Relaxed structures from a DFT study of these cases:
- Mo(CO)6 adsorbed on a full inhibitor layer of aniline (bound by aniline → C6H6N* + ½ H2; 2.0 per nm²), less one molecule per cell, on bare W(110)
- the reaction Mo(CO)6 → Mo(CO)5* + CO* at a full inhibitor layer of aniline (bound by aniline → C6H6N* + ½ H2; 2.0 per nm²), less one molecule per cell, on bare W(110)
- the reaction Mo(CO)6 → Mo(CO)5* + CO* at a full inhibitor layer of aniline (bound by aniline → C6H6N* + ½ H2; 2.0 per nm²) on bare W(110)
- Mo(CO)6 adsorbed on a full inhibitor layer of aniline (bound by aniline → C6H6N* + ½ H2; 2.0 per nm²) on bare W(110)

They can include metastable forms and reference structures, such as a clean host or a free molecule. Learned potentials proposed many of the starting structures, and made any amorphous part.

A slab (C18H12MoN2O6W84), relaxed in r2SCAN+rVV10 with the first 42 atoms held:
123
Lattice="12.9382 0 0 -5.9863 11.47 0 0 0 25" pbc="T T F"
W 3.862 0.273 6
W 11.586 0.819 6
W 6.373 1.365 6
W 1.159 1.912 6
W 8.883 2.458 6
W 3.669 3.004 6
W -1.545 3.55 6
W 6.179 4.096 6
W 0.965 4.643 6
W 8.69 5.189 6
W 3.476 5.735 6
W -1.738 6.281 6
W 5.986 6.827 6
W 0.772 7.374 6
W 8.497 7.92 6
W 3.283 8.466 6
W -1.931 9.012 6
W 5.793 9.558 6
W 0.579 10.104 6
W -4.635 10.651 6
W 3.09 11.197 6
W 0 0 8.235
W 7.724 0.546 8.235
W 2.51 1.092 8.235
W 10.235 1.639 8.235
W 5.021 2.185 8.235
W -0.193 2.731 8.235
W 7.531 3.277 8.235
W 2.317 3.823 8.235
W 10.042 4.37 8.235
W 4.828 4.916 8.235
W -0.386 5.462 8.235
W 7.338 6.008 8.235
W 2.124 6.554 8.235
W -3.09 7.101 8.235
W 4.635 7.647 8.235
W -0.579 8.193 8.235
W 7.145 8.739 8.235
W 1.931 9.285 8.235
W -3.283 9.832 8.235
W 4.441 10.378 8.235
W -0.772 10.924 8.235
W 6.396 1.337 10.432
W 0.955 4.634 10.427
W 8.464 7.921 10.434
W 3.87 0.287 10.474
W 11.6 0.832 10.47
W 1.179 1.911 10.495
W 8.892 2.477 10.464
W 3.694 3.003 10.474
W -1.567 3.548 10.481
W 6.183 4.101 10.459
W 8.684 5.183 10.517
W 3.466 5.739 10.451
W -1.755 6.265 10.488
W 5.972 6.835 10.488
W 0.746 7.375 10.464
W 3.284 8.477 10.476
W -1.943 9.01 10.48
W 5.776 9.581 10.475
W 0.576 10.076 10.467
W -4.632 10.665 10.471
W 3.104 11.198 10.476
W 7.7 0.461 12.6
W 5.03 2.147 12.65
W 7.454 3.138 12.609
W -0.39 5.428 12.606
W 2.162 6.561 12.631
W 7.135 8.734 12.634
W 1.946 9.267 12.631
W -3.216 9.897 12.588
W -0.745 10.859 12.615
W 10.194 1.609 12.671
W -0.199 2.752 12.718
W 2.242 3.892 12.668
W 4.843 4.896 12.678
W -3.149 7.238 12.651
W 4.631 7.615 12.659
W -0.548 8.171 12.739
W 4.431 10.374 12.714
W -5.908 11.461 12.693
W 2.588 1.124 12.75
W 7.399 5.935 12.768
W 10.093 4.38 12.986
C -1.953 6.15 14.021
C 8.107 4.462 14.164
C 7.941 7.527 14.243
O -0.697 6.633 14.337
N 3.921 2.228 14.416
N 10.118 2.835 14.456
C 3.714 3.661 14.572
C 10.672 0.52 14.713
C 11.143 1.921 14.656
O 7.603 3.358 14.701
O 7.308 8.556 14.709
C 0.537 1.265 14.787
C 2.342 4.063 14.825
C 2.069 5.495 14.786
C 4.505 6.005 14.807
C 3.12 6.476 14.829
C 5.732 10.972 14.75
C -0.429 2.362 14.858
C 4.8 4.589 14.852
C -5.842 11.37 14.934
H 9.247 2.664 14.972
H 1.554 1.479 15.115
H 5.485 9.98 15.12
H 1.107 5.805 15.178
Mo 9.136 6.093 15.205
H 5.259 6.664 15.23
H 9.78 0.35 15.312
H 4.198 1.734 15.261
H 5.734 4.22 15.261
H -5.132 10.649 15.311
H 2.912 7.401 15.35
H -0.265 3.185 15.547
H 1.738 3.435 15.466
C -3.095 7.74 16.155
C 10.294 4.969 16.476
C 7.655 5.997 16.586
O -2.756 8.725 16.632
O -1.966 4.4 17.203
O 6.832 5.953 17.383

A slab (C18H12MoN2O6W84), relaxed in r2SCAN+rVV10 with the first 42 atoms held:
123
Lattice="12.9382 0 0 -5.9863 11.47 0 0 0 25" pbc="T T F"
W 3.862 0.273 6
W 11.586 0.819 6
W 6.373 1.365 6
W 1.159 1.912 6
W 8.883 2.458 6
W 3.669 3.004 6
W -1.545 3.55 6
W 6.179 4.096 6
W 0.965 4.643 6
W 8.69 5.189 6
W 3.476 5.735 6
W -1.738 6.281 6
W 5.986 6.827 6
W 0.772 7.374 6
W 8.497 7.92 6
W 3.283 8.466 6
W -1.931 9.012 6
W 5.793 9.558 6
W 0.579 10.104 6
W -4.635 10.651 6
W 3.09 11.197 6
W 0 0 8.235
W 7.724 0.546 8.235
W 2.51 1.092 8.235
W 10.235 1.639 8.235
W 5.021 2.185 8.235
W -0.193 2.731 8.235
W 7.531 3.277 8.235
W 2.317 3.823 8.235
W 10.042 4.37 8.235
W 4.828 4.916 8.235
W -0.386 5.462 8.235
W 7.338 6.008 8.235
W 2.124 6.554 8.235
W -3.09 7.101 8.235
W 4.635 7.647 8.235
W -0.579 8.193 8.235
W 7.145 8.739 8.235
W 1.931 9.285 8.235
W -3.283 9.832 8.235
W 4.441 10.378 8.235
W -0.772 10.924 8.235
W 8.871 2.478 10.439
W 0.953 4.629 10.434
W 3.845 0.274 10.475
W 11.585 0.828 10.466
W 6.371 1.331 10.451
W 1.172 1.909 10.499
W 3.694 3.013 10.509
W -1.562 3.557 10.488
W 6.179 4.083 10.456
W 8.695 5.223 10.464
W 3.472 5.726 10.472
W -1.738 6.28 10.464
W 5.973 6.828 10.491
W 0.773 7.375 10.451
W 8.49 7.947 10.453
W 3.294 8.472 10.468
W -1.933 9.011 10.494
W 5.788 9.578 10.489
W 0.576 10.083 10.478
W -4.649 10.649 10.48
W 3.091 11.201 10.483
W 7.499 3.275 12.535
W 7.732 0.603 12.597
W 7.372 5.963 12.605
W 2.089 6.597 12.595
W 4.647 7.625 12.637
W 0.032 0.007 12.727
W 2.572 1.069 12.697
W 10.179 1.647 12.687
W 5.037 2.141 12.652
W -0.168 2.713 12.719
W 2.222 3.945 12.723
W 10.031 4.355 12.714
W -0.413 5.434 12.68
W -3.078 7.045 12.725
W -0.515 8.153 12.658
W 7.181 8.668 12.712
W 1.965 9.275 12.688
W -3.265 9.9 12.682
W 4.496 10.372 12.663
W -0.706 10.85 12.745
W 4.933 4.882 12.805
C -1.514 6.651 14.119
C 0.674 10.525 14.116
C -4.149 8.628 14.182
N 3.783 1.931 14.354
N 10.009 3.067 14.449
C 3.78 3.345 14.602
C 2.587 5.485 14.569
C 3.966 6.115 14.555
C 10.991 2.097 14.725
O -0.816 5.702 14.716
C 5.551 11.127 14.727
C 10.52 0.718 14.785
C 2.505 4.027 14.826
H 3.997 7.186 14.84
O 7.621 8.497 14.765
O 1.704 10.261 14.77
C 12.926 0.007 14.947
C 0.382 1.382 14.893
C -0.555 2.483 14.882
Mo -2.088 8.694 14.926
H 9.148 2.882 14.953
C 5.031 3.962 14.991
C 5.108 5.363 15.046
H 4.087 1.358 15.137
H 1.805 6.049 15.091
H 5.278 10.138 15.104
H 1.393 1.591 15.224
H 9.601 0.511 15.324
H 5.853 3.339 15.324
H -0.34 3.396 15.427
H -5.329 10.749 15.381
H 5.97 5.877 15.456
H 1.836 3.657 15.597
C -0.324 8.373 15.884
C -2.34 10.416 15.924
C -2.988 7.625 16.36
O 0.625 8.102 16.468
O -2.469 11.377 16.555
O -3.553 6.999 17.134
